Relaxed surfaces of RhSi (P213)

Miller indices refer to the conventional cell with roughly a = 4.7 Å. A slab's termination, or an adsorbate's site, needn't be the most stable one. Unless it was free, the lattice is the bulk crystal's, which may come from another functional.

A (100) slab (12 Rh and 12 Si atoms), relaxed in r2SCAN:
24
Lattice="4.6822 0 0 0 4.6822 0 0 0 26.9581" pbc="T T F"
Si 0.773 1.695 7.338
Rh 1.545 3.967 7.297
Si 3.895 3.939 7.981
Rh 3.099 1.621 8.102
Si 1.609 3.084 9.534
Rh 0.724 0.738 9.566
Si 3.085 0.74 10.389
Rh 3.972 3.072 10.414
Si 0.744 1.605 11.89
Rh 1.629 3.954 11.87
Si 3.952 3.944 12.733
Rh 3.066 1.621 12.754
Rh 0.725 0.72 14.204
Si 1.611 3.079 14.225
Si 3.085 0.736 15.068
Rh 3.97 3.069 15.088
Rh 1.631 3.951 16.544
Si 0.744 1.602 16.569
Rh 3.065 1.604 17.392
Si 3.95 3.939 17.424
Rh 0.758 0.721 18.856
Si 1.554 3.085 18.977
Si 3.114 0.646 19.62
Rh 3.887 3.057 19.661

A (110) slab (16 Rh and 16 Si atoms), relaxed in r2SCAN:
32
Lattice="4.6822 0 0 0 6.6217 0 0 0 27.1468" pbc="T T F"
Si 1.657 1.563 7.299
Rh 4.01 0.985 7.841
Si 0.667 5.575 7.852
Rh 2.953 5.072 8.519
Rh 0.707 3.333 8.695
Si 3.095 2.793 9.221
Rh 1.634 0.737 9.542
Si 3.944 0.029 10.042
Si 1.591 4.947 10.456
Si 0.73 2.281 11.104
Rh 3.998 4.29 11.077
Rh 3.052 1.647 11.784
Rh 0.711 6.608 12.119
Rh 1.657 3.972 12.717
Si 3.094 6.016 12.74
Si 3.957 3.317 13.339
Si 1.615 1.649 13.808
Rh 3.999 0.994 14.43
Si 0.753 5.572 14.407
Rh 3.052 4.98 15.028
Rh 0.711 3.32 15.363
Si 3.071 2.685 16.043
Rh 1.657 0.677 16.069
Si 3.932 0.019 16.691
Si 1.603 4.937 17.105
Rh 3.975 4.23 17.605
Si 0.754 2.174 17.925
Rh 3.048 1.633 18.451
Rh 0.612 6.516 18.628
Rh 1.669 3.982 19.306
Si 3.008 6.013 19.295
Si 3.998 3.403 19.848

A (210) slab (20 Rh and 20 Si atoms), relaxed in r2SCAN:
40
Lattice="4.6822 0 0 0 10.4698 0 0 0 23.3774" pbc="T T F"
Rh 1.68 3.199 7.282
Si 0.638 8.356 7.251
Si 1.722 0.775 7.534
Si 3.982 2.47 7.535
Rh 0.651 5.952 7.502
Si 3.002 5.26 7.719
Rh 2.961 7.693 7.688
Rh 4.032 10.451 7.798
Si 0.731 4.246 9.226
Rh 1.656 9.574 9.313
Si 1.572 6.978 9.508
Rh 0.723 1.794 9.559
Si 3.967 8.722 9.619
Rh 3.046 3.461 9.724
Si 3.124 1.011 9.922
Rh 3.936 6.189 9.937
Rh 1.612 5.325 11.339
Si 0.756 0.049 11.388
Si 1.595 2.809 11.649
Rh 0.756 8.054 11.595
Si 3.936 4.52 11.728
Rh 3.097 9.745 11.782
Rh 3.953 2.004 12.038
Si 3.097 7.28 11.989
Rh 1.595 1.14 13.44
Si 0.782 6.317 13.455
Rh 0.705 3.868 13.653
Rh 3.064 5.535 13.818
Si 1.626 9.077 13.758
Si 3.913 0.351 13.869
Rh 3.997 8.225 14.064
Si 3.072 3.083 14.152
Rh 1.691 7.347 15.58
Si 0.661 2.069 15.658
Rh 0.62 10.106 15.69
Si 1.64 4.859 15.843
Si 4.063 6.553 15.843
Rh 2.993 1.377 15.876
Rh 4.021 4.129 16.096
Si 2.979 9.443 16.126

A (201) slab (20 Rh and 20 Si atoms), relaxed in r2SCAN:
40
Lattice="4.6822 0 0 0 10.4698 0 0 0 25.9661" pbc="T T F"
Si 1.65 2.326 7.424
Rh 3.982 2.011 8.086
Rh 0.797 4.464 8.323
Si 0.648 0.058 8.717
Si 3.126 4.175 8.907
Si 1.572 6.486 9.301
Rh 2.964 10.235 9.503
Rh 1.629 2.216 9.793
Rh 3.918 6.15 10.052
Rh 0.705 8.604 10.156
Si 3.956 1.751 10.475
Si 0.73 4.245 10.738
Si 3.072 8.3 10.878
Si 1.621 0.315 11.374
Rh 3.072 3.844 11.542
Rh 1.604 6.333 11.731
Rh 4.068 10.326 12.174
Rh 0.685 2.415 12.487
Si 3.93 5.958 12.482
Si 0.754 8.4 12.69
Si 3.095 2.07 13.276
Si 1.589 4.512 13.484
Rh 3.026 8.054 13.479
Rh 1.727 0.144 13.792
Rh 3.945 4.137 14.235
Rh 0.731 6.626 14.424
Si 3.962 10.155 14.592
Si 0.731 2.17 15.088
Si 3.071 6.225 15.228
Si 1.615 8.719 15.491
Rh 3.046 1.866 15.81
Rh 1.576 4.32 15.914
Rh 3.97 8.254 16.173
Rh 0.623 0.235 16.463
Si 3.913 3.984 16.665
Si 0.785 6.295 17.059
Si 2.99 10.412 17.249
Rh 3.138 6.006 17.643
Rh 1.641 8.458 17.881
Si 3.991 8.143 18.542
